Relaxed structures from a DFT study of interstitial N at the Σ5 (310)[001] symmetric tilt grain boundary in fluorite NiSi2

They can include metastable forms and reference structures, such as a clean host or a free molecule. Learned potentials proposed many of the starting structures, and made any amorphous part.

A periodic cell (NNi56Si112), relaxed in r2SCAN with the first 26 atoms held:
169
Lattice="5.3861 8.5162 0 -5.3861 8.5162 0 0 0 24.5604" pbc="T T T"
Ni -2.555 5.174 0.981
Ni 2.831 5.174 0.981
Si -3.897 9 1.099
Si 1.489 9.001 1.099
Si -1.43 9.138 1.162
Si 3.956 9.138 1.162
Ni 0.074 2.162 1.95
Ni 0.074 10.678 1.95
Ni -0.148 6.167 22.592
Ni -0.148 14.683 22.592
Si -3.992 10.443 22.722
Si 1.394 10.443 22.722
Si -1.388 10.543 22.737
Si 3.998 10.544 22.737
Si -1.474 4.523 23.595
Si -1.474 13.039 23.595
Si 1.407 4.787 23.678
Ni -2.56 8.873 23.684
Ni 2.826 8.874 23.684
Si 1.407 13.303 23.678
Ni -4.142 7.049 24.383
Si -1.248 7.027 24.362
Ni 1.244 7.049 24.383
Si 4.138 7.027 24.362
Si 0.133 2.947 24.469
Si 0.133 11.463 24.469
Si -3.949 6.653 2.028
Si 1.436 6.654 2.029
Si -1.304 6.672 2.139
Si 4.081 6.672 2.137
Si -1.288 4.003 2.627
Si 1.463 4.01 2.634
Si -1.289 12.518 2.624
Si 1.463 12.525 2.632
Ni -2.608 8.328 3.019
Ni 2.778 8.326 3.019
Ni 0.083 14.252 3.643
Ni 0.083 5.74 3.651
Si -3.969 10.034 3.686
Si -1.251 10.04 3.711
Si 1.417 10.034 3.683
Si 4.132 10.04 3.713
Ni -2.613 11.749 4.496
Ni 2.768 11.749 4.494
Si -3.992 7.441 4.574
Si 1.402 7.441 4.58
Si -1.242 7.46 4.621
Si 4.149 7.458 4.619
Si -1.283 4.906 5.315
Si 1.435 4.904 5.316
Si -1.275 13.422 5.315
Si 1.428 13.417 5.314
Ni 0.096 0.653 5.428
Ni 0.101 9.17 5.425
Si -1.275 2.355 6.196
Si 1.451 2.356 6.203
Si -1.273 10.87 6.198
Si 1.454 10.874 6.209
Ni -2.642 6.591 6.251
Ni 2.769 6.592 6.256
Ni 0.073 4.06 6.989
Ni 0.076 12.575 6.994
Si -3.963 8.305 7.106
Si -1.28 8.305 7.081
Si 1.438 8.31 7.096
Si 4.118 8.309 7.102
Si -1.274 5.726 7.889
Si 1.4 5.729 7.892
Ni -2.584 9.992 7.907
Ni 2.811 10.001 7.915
Si -1.264 14.244 7.914
Si 1.394 14.252 7.914
Si -1.231 3.198 8.733
Si 1.441 3.195 8.676
Ni 0.04 7.442 8.722
Si -1.253 11.72 8.717
Si 1.45 11.721 8.69
Ni 0.036 15.964 8.774
Ni -2.612 4.87 9.556
Ni 2.763 4.856 9.555
Si -3.968 9.129 9.584
Si 1.392 9.156 9.567
Si -1.271 9.206 9.76
Si 4.08 9.197 9.797
Ni 0.161 10.956 10.334
Ni 0.196 2.396 10.354
Si 1.353 6.535 10.407
Si -3.972 6.556 10.445
Si -1.339 6.617 10.395
Si 3.965 6.629 10.418
Si 1.475 4.091 11.331
Ni -2.702 8.187 11.341
Ni 2.507 8.184 11.345
Si -1.406 3.854 11.359
Si -1.393 12.359 11.415
Si 1.466 12.618 11.369
Ni 3.814 10.196 11.935
Si -3.751 10.198 11.951
Ni -1.318 10.108 12.078
Si 1.351 10.108 12.054
Si -0.108 5.634 12.196
Si -0.128 14.275 12.231
N -0.072 15.91 13.116
Si 3.835 8.322 13.189
Si -3.906 8.16 13.275
Ni -2.829 11.912 13.303
Ni 2.592 11.942 13.313
Si 1.424 7.925 13.411
Si -1.433 8.078 13.353
Ni -0.06 6.404 14.236
Si -1.451 10.38 14.325
Si 4.01 10.444 14.256
Si -4.145 10.384 14.355
Si 1.343 10.361 14.415
Ni -0.077 14.505 14.496
Si -1.431 4.548 14.938
Si 1.284 4.548 14.936
Si -1.505 12.914 15.029
Si 1.35 12.922 15.025
Ni -2.851 8.684 15.241
Ni 2.714 8.683 15.233
Ni -0.071 2.819 15.936
Si -4.122 6.946 16.046
Si 3.977 6.949 16.046
Si -1.435 7.009 15.966
Si 1.296 7.005 15.989
Ni -0.072 11.17 15.977
Ni -2.715 5.267 16.839
Ni 2.573 5.263 16.846
Si 4.013 9.601 16.849
Si -1.436 9.53 16.858
Si 1.292 9.514 16.892
Si -4.149 9.585 16.887
Si -1.404 3.602 17.64
Si 1.263 3.598 17.646
Si -1.422 12.114 17.607
Si 1.284 12.113 17.605
Ni -0.088 7.842 17.701
Ni -0.083 16.414 17.764
Si -1.426 6.158 18.528
Si 1.26 6.158 18.525
Ni -2.757 10.436 18.54
Ni 2.639 10.436 18.536
Si -1.456 14.702 18.502
Si 1.296 14.702 18.495
Ni -0.076 4.446 19.329
Ni -0.071 12.999 19.266
Si -1.408 8.742 19.386
Si 1.264 8.743 19.38
Si -4.115 8.751 19.418
Si 3.973 8.753 19.421
Si -1.408 2.792 20.212
Si 1.284 2.801 20.207
Ni -2.788 7.069 20.213
Ni 2.582 7.07 20.211
Si -1.397 11.327 20.188
Si 1.275 11.334 20.185
Si -1.44 5.345 20.984
Si 1.254 5.34 21.01
Ni -0.037 9.634 21.047
Si -1.432 13.867 20.966
Si 1.248 13.861 20.993
Ni -0.036 1.116 21.078
Ni -2.761 12.21 21.838
Ni 2.605 12.21 21.839
Si -1.412 7.944 21.882
Si 3.966 7.937 21.883
Si -4.072 7.901 22.085
Si 1.309 7.905 22.088

A slab (NNi56Si112), relaxed in r2SCAN with the first 26 atoms held:
169
Lattice="5.3861 8.5162 0 -5.3861 8.5162 0 0 0 37.64" pbc="T T F"
Ni -0.23 6.217 18.13
Ni -0.23 14.733 18.13
Si -4.056 10.479 18.212
Si 1.33 10.479 18.212
Si -1.439 10.577 18.234
Si 3.947 10.577 18.234
Si -1.525 4.531 19.101
Si -1.525 13.046 19.101
Si 1.354 4.805 19.171
Ni -2.628 8.946 19.198
Ni 2.758 8.946 19.198
Si 1.354 13.321 19.171
Ni -4.043 7.02 19.839
Si -1.496 6.996 19.829
Ni 1.343 7.019 19.839
Si 3.89 6.996 19.829
Si 0.082 2.97 19.974
Si 0.082 11.487 19.974
Ni -2.606 5.163 21.07
Ni 2.78 5.162 21.07
Si -3.947 8.991 21.174
Si 1.439 8.991 21.174
Si -1.452 9.127 21.224
Si 3.934 9.127 21.224
Ni 0.034 2.175 22.011
Ni 0.034 10.691 22.011
Si 2.336 12.692 6.432
Si -2.562 12.7 6.496
Si 1.189 2.71 7.259
Si 1.261 10.849 7.299
N 0.088 4.136 7.413
Si -1.257 3.099 7.505
Si -0.923 11.647 7.693
Ni -0.137 1.101 8.124
Si 1.231 5.215 8.139
Si 0.761 13.363 8.09
Ni -0.1 9.431 8.255
Si 1.361 7.768 8.815
Si -1.596 7.836 8.939
Si -4.054 7.94 8.884
Si 3.836 7.908 8.874
Ni 2.483 12.038 9.015
Ni -2.755 12.087 9.05
Ni -0.068 14.776 9.729
Ni -0.086 6.209 9.845
Si -4.147 10.408 9.77
Si -1.454 10.356 9.829
Si 3.898 10.383 9.784
Si 1.208 10.371 9.864
Si -1.483 4.507 10.527
Si 1.228 4.473 10.619
Si 1.198 13.015 10.611
Si -1.424 13.063 10.589
Ni 2.56 8.745 10.74
Ni -2.837 8.794 10.783
Si 3.934 7.041 11.393
Si -4.181 7.067 11.429
Si -1.473 7.063 11.439
Ni -0.129 2.77 11.481
Si 1.213 7.055 11.476
Ni -0.114 11.307 11.542
Ni -2.825 5.375 12.309
Ni 2.578 5.376 12.337
Si 3.919 9.62 12.346
Si -4.19 9.624 12.38
Si -1.476 9.641 12.378
Si 1.218 9.605 12.371
Si -1.479 3.669 13.11
Si 1.226 3.662 13.138
Si -1.484 12.185 13.149
Ni -0.152 7.923 13.188
Si 1.242 12.186 13.165
Ni -0.151 16.413 13.162
Si -1.509 6.246 14.012
Si 1.223 6.248 14.007
Si 3.886 6.241 14.032
Ni 2.585 10.496 14.038
Si 1.218 14.754 14.002
Ni -2.826 10.505 14.057
Ni -0.135 4.536 14.786
Ni -0.127 13.046 14.813
Si -4.188 8.795 14.862
Si -1.477 8.8 14.889
Si 1.208 8.802 14.872
Si 3.921 8.79 14.878
Si -1.451 2.856 15.694
Si 1.205 2.867 15.706
Ni -2.867 7.131 15.722
Ni 2.522 7.135 15.73
Si -1.459 11.373 15.704
Si 1.218 11.372 15.699
Ni -0.097 1.148 16.546
Si -1.499 5.406 16.478
Si 1.179 5.404 16.517
Ni -0.096 9.668 16.548
Si -1.5 13.924 16.487
Si 1.185 13.921 16.525
Ni -2.833 12.258 17.337
Ni 2.56 12.253 17.332
Si -1.475 7.993 17.389
Si 3.912 7.995 17.393
Si -4.136 7.938 17.601
Si 1.25 7.939 17.601
Si -4.003 6.657 22.082
Si 1.384 6.656 22.082
Si -1.303 6.674 22.176
Si 4.083 6.675 22.176
Si -1.335 3.991 22.709
Si 1.429 3.997 22.709
Si -1.335 12.508 22.71
Si 1.429 12.513 22.71
Ni -2.645 8.307 23.074
Ni 2.74 8.306 23.074
Ni 0.05 5.702 23.704
Si -4.003 10.02 23.745
Si 1.383 10.02 23.746
Ni 0.05 14.219 23.704
Si -1.296 10.024 23.768
Si 4.09 10.024 23.768
Si -4.014 7.399 24.64
Si 1.372 7.399 24.641
Ni -2.651 11.719 24.56
Ni 2.735 11.719 24.56
Si -1.278 7.413 24.668
Si 4.108 7.413 24.668
Ni 0.054 0.622 25.442
Si 1.382 4.849 25.398
Si -1.29 4.851 25.392
Ni 0.054 9.138 25.443
Si -1.29 13.367 25.392
Si 1.382 13.365 25.398
Si -1.313 2.313 26.279
Si 1.408 2.314 26.28
Ni -2.649 6.515 26.29
Ni 2.737 6.515 26.29
Si -1.313 10.829 26.279
Si 1.408 10.83 26.279
Ni 0.044 3.988 27.087
Si -3.963 8.264 27.103
Si -1.329 8.264 27.104
Si 1.423 8.264 27.103
Si 4.057 8.264 27.103
Ni 0.044 12.504 27.087
Ni -2.643 9.94 27.924
Ni 2.743 9.94 27.924
Si -1.293 5.668 27.983
Si 1.383 5.668 27.982
Si -1.293 14.184 27.983
Si 1.383 14.184 27.982
Ni 0.045 7.409 28.638
Ni 0.044 15.925 28.638
Si -1.333 3.154 28.884
Si 1.426 3.151 28.878
Si -1.333 11.67 28.884
Si 1.426 11.668 28.878
Ni -2.649 4.889 29.619
Ni 2.737 4.888 29.619
Si -3.997 9.031 29.715
Si -1.296 9.033 29.721
Si 1.389 9.032 29.714
Si 4.09 9.033 29.72
Ni 0.049 2.18 30.316
Ni 0.049 10.696 30.316
Si -1.156 6.486 30.468
Si 1.248 6.484 30.469
Si -1.157 15.003 30.468
Si 1.246 15 30.469
Ni -2.649 7.994 31.139
Ni 2.738 7.997 31.139

A slab (NNi56Si112), relaxed in r2SCAN with the first 26 atoms held:
169
Lattice="5.3861 8.5162 0 -5.3861 8.5162 0 0 0 37.64" pbc="T T F"
Ni -0.23 6.217 18.13
Ni -0.23 14.733 18.13
Si -4.056 10.479 18.212
Si 1.33 10.479 18.212
Si -1.439 10.577 18.234
Si 3.947 10.577 18.234
Si -1.525 4.531 19.101
Si -1.525 13.046 19.101
Si 1.354 4.805 19.171
Ni -2.628 8.946 19.198
Ni 2.758 8.946 19.198
Si 1.354 13.321 19.171
Ni -4.043 7.02 19.839
Si -1.496 6.996 19.829
Ni 1.343 7.019 19.839
Si 3.89 6.996 19.829
Si 0.082 2.97 19.974
Si 0.082 11.487 19.974
Ni -2.606 5.163 21.07
Ni 2.78 5.162 21.07
Si -3.947 8.991 21.174
Si 1.439 8.991 21.174
Si -1.452 9.127 21.224
Si 3.934 9.127 21.224
Ni 0.034 2.175 22.011
Ni 0.034 10.691 22.011
Si 2.542 12.651 6.577
Si 2.546 4.081 6.734
N -1.911 9.122 7.44
Si -3.223 10.266 7.389
Si 0.764 11.462 7.499
Si -0.92 3.151 7.602
Si -0.948 13.091 8.036
Ni 0.016 1.084 8.143
Si 0.745 4.809 8.06
Ni -0.167 9.535 8.204
Si 1.497 14.039 8.192
Si -1.795 7.854 8.658
Si 1.38 7.972 8.844
Si 3.837 7.962 8.832
Si -4.218 7.864 8.953
Ni 2.556 12.151 9.048
Ni -2.808 11.996 9.095
Ni -0.117 6.346 9.599
Si 3.95 10.436 9.741
Ni -0.206 14.656 9.695
Si 1.206 10.421 9.77
Si -4.164 10.399 9.877
Si -1.46 10.355 9.891
Si 1.174 4.546 10.548
Si -1.449 4.592 10.545
Si -1.477 12.971 10.626
Ni -2.861 8.666 10.734
Ni 2.597 8.825 10.729
Si 1.205 13.009 10.651
Si -4.233 6.993 11.447
Si -1.434 7.028 11.41
Si 1.184 7.102 11.356
Si 3.902 7.068 11.387
Ni -0.131 2.839 11.514
Ni -0.115 11.293 11.561
Ni 2.531 5.405 12.287
Si -1.485 9.584 12.342
Ni -2.824 5.369 12.351
Si -4.182 9.629 12.35
Si 1.235 9.617 12.371
Si 3.918 9.664 12.355
Si 1.234 3.685 13.146
Si -1.503 12.204 13.147
Ni -0.157 16.431 13.148
Si -1.494 3.667 13.151
Ni -0.125 7.906 13.165
Si 1.24 12.172 13.181
Si 1.218 6.246 14.008
Si -1.498 6.251 14.014
Si 3.865 6.252 14
Ni -2.815 10.498 14.033
Si 1.22 14.772 14.018
Ni 2.581 10.489 14.076
Ni -0.131 4.537 14.804
Ni -0.144 13.068 14.802
Si -4.184 8.795 14.852
Si -1.46 8.796 14.87
Si 1.207 8.79 14.866
Si 3.919 8.785 14.88
Si -1.448 2.859 15.707
Si 1.212 2.859 15.695
Ni -2.855 7.142 15.727
Ni 2.526 7.127 15.731
Si -1.46 11.372 15.697
Si 1.206 11.384 15.703
Ni -0.091 1.145 16.543
Si -1.5 5.41 16.482
Si 1.184 5.406 16.52
Ni -0.097 9.669 16.543
Si -1.502 13.923 16.488
Si 1.182 13.929 16.519
Ni -2.833 12.252 17.334
Ni 2.553 12.26 17.334
Si -1.473 7.998 17.391
Si 3.914 7.994 17.39
Si -4.133 7.939 17.601
Si 1.249 7.938 17.597
Si -4.002 6.657 22.083
Si 1.384 6.657 22.083
Si -1.303 6.675 22.176
Si 4.083 6.674 22.176
Si -1.335 3.992 22.71
Si 1.429 3.997 22.71
Si -1.335 12.508 22.71
Si 1.429 12.513 22.71
Ni -2.645 8.307 23.074
Ni 2.741 8.307 23.074
Ni 0.05 5.703 23.705
Si -4.003 10.021 23.746
Si 1.384 10.021 23.746
Ni 0.05 14.219 23.704
Si -1.295 10.025 23.769
Si 4.091 10.024 23.769
Si -4.013 7.4 24.641
Si 1.373 7.4 24.641
Ni -2.651 11.72 24.561
Ni 2.735 11.72 24.561
Si -1.278 7.413 24.668
Si 4.109 7.413 24.668
Ni 0.055 0.623 25.443
Si 1.382 4.85 25.398
Si -1.289 4.852 25.393
Ni 0.055 9.139 25.442
Si -1.289 13.368 25.393
Si 1.383 13.366 25.398
Si -1.313 2.314 26.279
Si 1.408 2.315 26.28
Ni -2.649 6.516 26.29
Ni 2.737 6.516 26.29
Si -1.313 10.83 26.28
Si 1.408 10.831 26.28
Ni 0.045 3.989 27.087
Si -3.962 8.265 27.104
Si -1.328 8.265 27.104
Si 1.424 8.265 27.103
Si 4.058 8.265 27.104
Ni 0.045 12.505 27.087
Ni -2.642 9.941 27.925
Ni 2.744 9.941 27.924
Si -1.292 5.669 27.983
Si 1.383 5.669 27.982
Si -1.292 14.185 27.983
Si 1.383 14.185 27.983
Ni 0.046 7.41 28.638
Ni 0.045 15.926 28.639
Si -1.333 3.156 28.885
Si 1.427 3.152 28.878
Si -1.333 11.671 28.885
Si 1.427 11.669 28.879
Ni -2.648 4.89 29.62
Ni 2.738 4.89 29.619
Si -3.996 9.032 29.715
Si -1.295 9.034 29.722
Si 1.39 9.033 29.714
Si 4.091 9.035 29.721
Ni 0.05 2.181 30.316
Ni 0.049 10.698 30.317
Si -1.154 6.487 30.468
Si 1.249 6.486 30.469
Si -1.157 15.004 30.468
Si 1.246 15.001 30.469
Ni -2.648 7.994 31.14
Ni 2.738 7.998 31.14

A slab (NNi56Si112), relaxed in r2SCAN with the first 26 atoms held:
169
Lattice="5.3861 8.5162 0 -5.3861 8.5162 0 0 0 37.64" pbc="T T F"
Ni -0.23 6.217 18.13
Ni -0.23 14.733 18.13
Si -4.056 10.479 18.212
Si 1.33 10.479 18.212
Si -1.439 10.577 18.234
Si 3.947 10.577 18.234
Si -1.525 4.531 19.101
Si -1.525 13.046 19.101
Si 1.354 4.805 19.171
Ni -2.628 8.946 19.198
Ni 2.758 8.946 19.198
Si 1.354 13.321 19.171
Ni -4.043 7.02 19.839
Si -1.496 6.996 19.829
Ni 1.343 7.019 19.839
Si 3.89 6.996 19.829
Si 0.082 2.97 19.974
Si 0.082 11.487 19.974
Ni -2.606 5.163 21.07
Ni 2.78 5.162 21.07
Si -3.947 8.991 21.174
Si 1.439 8.991 21.174
Si -1.452 9.127 21.224
Si 3.934 9.127 21.224
Ni 0.034 2.175 22.011
Ni 0.034 10.691 22.011
Si 2.379 4.288 6.47
Si 2.596 12.596 6.49
Si 1.336 2.384 7.266
Si 0.93 11.135 7.264
Si -0.973 3.149 7.612
Si -0.949 12.594 7.601
N -0.189 14.085 7.873
Si 0.741 4.862 8.045
Si 1.514 14.113 8.036
Ni -0.073 0.999 8.223
Ni -0.024 9.397 8.255
Si -3.985 7.867 8.839
Si -1.513 7.888 8.946
Si 1.442 7.851 8.931
Si 3.85 7.913 8.915
Ni -2.785 12.037 8.939
Ni 2.526 12.181 8.997
Ni -0.023 6.207 9.75
Si -1.452 10.347 9.756
Si -4.134 10.411 9.845
Si 3.915 10.437 9.779
Si 1.226 10.453 9.768
Ni -0.183 14.726 9.801
Si -1.459 4.542 10.572
Si 1.255 4.466 10.575
Si -1.488 12.988 10.585
Si 1.201 13.019 10.629
Ni -2.854 8.711 10.742
Ni 2.565 8.851 10.776
Si -1.433 7.026 11.407
Si 1.231 7.086 11.441
Si 3.905 7.079 11.425
Ni -0.11 2.803 11.507
Si -4.221 7.028 11.456
Ni -0.142 11.287 11.506
Ni -2.818 5.38 12.341
Ni 2.559 5.381 12.322
Si -1.482 9.609 12.331
Si -4.181 9.6 12.362
Si 1.202 9.636 12.383
Si 3.923 9.656 12.372
Si -1.478 3.674 13.138
Si -1.487 12.191 13.13
Si 1.224 12.18 13.136
Si 1.232 3.678 13.155
Ni -0.146 7.907 13.166
Ni -0.163 16.429 13.184
Si -1.504 6.247 14.026
Si 1.215 6.242 14.005
Si 3.879 6.241 14.017
Ni -2.815 10.501 14.028
Si 1.219 14.767 14.011
Ni 2.572 10.515 14.06
Ni -0.132 4.534 14.81
Ni -0.131 13.052 14.796
Si -4.185 8.8 14.864
Si -1.469 8.798 14.871
Si 1.203 8.801 14.858
Si 3.91 8.799 14.885
Si -1.456 2.861 15.706
Si 1.212 2.86 15.695
Ni -2.864 7.142 15.73
Ni 2.519 7.133 15.723
Si -1.455 11.371 15.691
Si 1.21 11.385 15.708
Ni -0.097 1.152 16.546
Si -1.502 5.411 16.484
Si 1.184 5.406 16.522
Ni -0.096 9.666 16.543
Si -1.5 13.924 16.48
Si 1.183 13.924 16.517
Ni -2.828 12.253 17.33
Ni 2.554 12.261 17.341
Si -1.473 7.997 17.391
Si 3.912 7.993 17.388
Si -4.136 7.94 17.601
Si 1.248 7.94 17.599
Si -4.003 6.657 22.082
Si 1.383 6.657 22.082
Si -1.302 6.674 22.176
Si 4.083 6.674 22.176
Si -1.336 3.991 22.71
Si 1.429 3.996 22.71
Si -1.335 12.507 22.709
Si 1.429 12.512 22.709
Ni -2.645 8.306 23.074
Ni 2.741 8.306 23.074
Ni 0.05 5.702 23.705
Si -4.003 10.02 23.746
Si 1.383 10.02 23.746
Ni 0.05 14.218 23.704
Si -1.295 10.024 23.769
Si 4.091 10.023 23.769
Si -4.013 7.399 24.641
Si 1.373 7.399 24.64
Ni -2.651 11.719 24.561
Ni 2.735 11.718 24.56
Si -1.278 7.412 24.669
Si 4.108 7.412 24.668
Ni 0.055 0.622 25.443
Si 1.382 4.849 25.398
Si -1.29 4.85 25.392
Ni 0.054 9.137 25.443
Si -1.289 13.367 25.392
Si 1.382 13.364 25.398
Si -1.313 2.312 26.279
Si 1.408 2.313 26.28
Ni -2.649 6.514 26.29
Ni 2.738 6.515 26.289
Si -1.313 10.829 26.28
Si 1.408 10.829 26.28
Ni 0.044 3.987 27.087
Si -3.962 8.263 27.103
Si -1.329 8.263 27.104
Si 1.424 8.263 27.103
Si 4.058 8.264 27.104
Ni 0.045 12.503 27.087
Ni -2.642 9.939 27.924
Ni 2.744 9.939 27.924
Si -1.293 5.668 27.983
Si 1.383 5.667 27.982
Si -1.293 14.184 27.982
Si 1.383 14.183 27.983
Ni 0.045 7.408 28.638
Ni 0.045 15.924 28.638
Si -1.333 3.154 28.884
Si 1.426 3.151 28.878
Si -1.333 11.669 28.884
Si 1.426 11.667 28.878
Ni -2.649 4.888 29.619
Ni 2.737 4.888 29.618
Si -3.996 9.03 29.715
Si -1.296 9.032 29.721
Si 1.39 9.031 29.714
Si 4.091 9.033 29.721
Ni 0.049 2.179 30.316
Ni 0.049 10.696 30.316
Si -1.155 6.485 30.468
Si 1.248 6.484 30.469
Si -1.157 15.002 30.468
Si 1.246 14.999 30.469
Ni -2.648 7.993 31.139
Ni 2.738 7.996 31.14

A slab (NNi56Si112), relaxed in r2SCAN with the first 26 atoms held:
169
Lattice="5.3861 8.5162 0 -5.3861 8.5162 0 0 0 37.64" pbc="T T F"
Ni -0.23 6.217 18.13
Ni -0.23 14.733 18.13
Si -4.056 10.479 18.212
Si 1.33 10.479 18.212
Si -1.439 10.577 18.234
Si 3.947 10.577 18.234
Si -1.525 4.531 19.101
Si -1.525 13.046 19.101
Si 1.354 4.805 19.171
Ni -2.628 8.946 19.198
Ni 2.758 8.946 19.198
Si 1.354 13.321 19.171
Ni -4.043 7.02 19.839
Si -1.496 6.996 19.829
Ni 1.343 7.019 19.839
Si 3.89 6.996 19.829
Si 0.082 2.97 19.974
Si 0.082 11.487 19.974
Ni -2.606 5.163 21.07
Ni 2.78 5.162 21.07
Si -3.947 8.991 21.174
Si 1.439 8.991 21.174
Si -1.452 9.127 21.224
Si 3.934 9.127 21.224
Ni 0.034 2.175 22.011
Ni 0.034 10.691 22.011
Si -2.828 12.515 6.525
Si 2.347 12.633 6.576
Si 1.028 2.436 7.362
Si 2.087 10.419 7.371
Si -0.978 3.789 7.613
Si -0.895 11.626 7.597
Ni 4.323 9.836 7.816
Si 1.011 5.125 8.075
Si 0.71 13.389 8.076
Ni 0.044 9.568 8.18
N -4.512 9.434 8.293
Si 3.666 7.888 8.819
Si 1.284 7.778 8.87
Si -3.866 7.853 8.863
Si -1.46 7.917 8.902
Ni -2.862 12.081 8.987
Ni 2.546 12.138 9.03
Ni -0.068 14.907 9.631
Ni -0.104 6.201 9.828
Si -4.06 10.379 9.842
Si -1.438 10.403 9.755
Si 3.774 10.428 9.884
Si 1.224 10.451 9.87
Si -1.462 13.128 10.48
Si -1.471 4.517 10.58
Si 1.226 4.489 10.611
Si 1.174 13.095 10.569
Ni 2.519 8.746 10.789
Ni -2.762 8.765 10.78
Ni -0.11 2.718 11.44
Si -1.454 7.041 11.449
Si -4.179 7.08 11.432
Si 3.944 7.07 11.388
Si 1.191 7.051 11.482
Ni -0.146 11.378 11.492
Ni -2.838 5.369 12.322
Ni 2.582 5.386 12.318
Si -4.155 9.589 12.379
Si 1.175 9.644 12.367
Si 3.917 9.594 12.37
Si -1.451 9.67 12.373
Si -1.479 3.651 13.093
Si 1.236 3.653 13.109
Si -1.494 12.2 13.142
Ni -0.155 7.932 13.195
Si 1.224 12.192 13.161
Ni -0.134 16.409 13.175
Si 3.885 6.24 14.023
Si -1.515 6.251 14.017
Si 1.229 6.255 14
Ni 2.57 10.495 14.032
Si 1.223 14.748 14.018
Ni -2.821 10.504 14.058
Ni -0.13 4.531 14.757
Ni -0.135 13.045 14.816
Si -4.178 8.794 14.872
Si -1.479 8.799 14.893
Si 1.208 8.798 14.879
Si 3.917 8.789 14.877
Si -1.454 2.858 15.689
Si 1.206 2.865 15.702
Ni -2.865 7.128 15.735
Ni 2.526 7.13 15.731
Si -1.461 11.374 15.705
Si 1.215 11.373 15.697
Ni -0.1 1.151 16.543
Si -1.491 5.401 16.472
Si 1.177 5.4 16.507
Ni -0.097 9.669 16.549
Si -1.5 13.92 16.489
Si 1.182 13.92 16.526
Ni -2.837 12.257 17.338
Ni 2.561 12.254 17.329
Si -1.474 7.995 17.394
Si 3.912 7.994 17.393
Si -4.137 7.937 17.602
Si 1.252 7.939 17.6
Si -4.003 6.657 22.082
Si 1.383 6.656 22.082
Si -1.302 6.675 22.176
Si 4.083 6.675 22.176
Si -1.336 3.992 22.709
Si 1.429 3.997 22.709
Si -1.335 12.508 22.71
Si 1.429 12.513 22.71
Ni -2.645 8.307 23.074
Ni 2.739 8.307 23.074
Ni 0.05 5.702 23.704
Si -4.003 10.02 23.745
Si 1.383 10.021 23.746
Ni 0.05 14.219 23.705
Si -1.296 10.024 23.768
Si 4.09 10.025 23.768
Si -4.013 7.399 24.64
Si 1.372 7.399 24.641
Ni -2.651 11.719 24.561
Ni 2.735 11.719 24.56
Si -1.278 7.413 24.668
Si 4.107 7.412 24.668
Ni 0.054 0.622 25.442
Si 1.382 4.849 25.398
Si -1.29 4.851 25.392
Ni 0.054 9.139 25.443
Si -1.29 13.367 25.392
Si 1.382 13.366 25.398
Si -1.313 2.313 26.279
Si 1.407 2.314 26.28
Ni -2.649 6.516 26.29
Ni 2.737 6.515 26.29
Si -1.314 10.829 26.28
Si 1.408 10.83 26.28
Ni 0.044 3.988 27.087
Si -3.963 8.264 27.103
Si -1.329 8.264 27.104
Si 1.423 8.264 27.103
Si 4.057 8.264 27.103
Ni 0.044 12.504 27.087
Ni -2.643 9.94 27.924
Ni 2.743 9.94 27.924
Si -1.293 5.668 27.983
Si 1.383 5.668 27.982
Si -1.293 14.184 27.983
Si 1.383 14.184 27.982
Ni 0.044 7.409 28.638
Ni 0.044 15.925 28.638
Si -1.333 3.154 28.884
Si 1.426 3.152 28.878
Si -1.333 11.67 28.884
Si 1.426 11.668 28.878
Ni -2.649 4.889 29.619
Ni 2.737 4.889 29.619
Si -3.997 9.031 29.715
Si -1.296 9.033 29.721
Si 1.389 9.031 29.714
Si 4.09 9.033 29.721
Ni 0.048 2.18 30.316
Ni 0.049 10.696 30.316
Si -1.157 6.486 30.468
Si 1.247 6.484 30.469
Si -1.157 15.003 30.468
Si 1.247 15.001 30.469
Ni -2.649 7.995 31.14
Ni 2.738 7.995 31.14
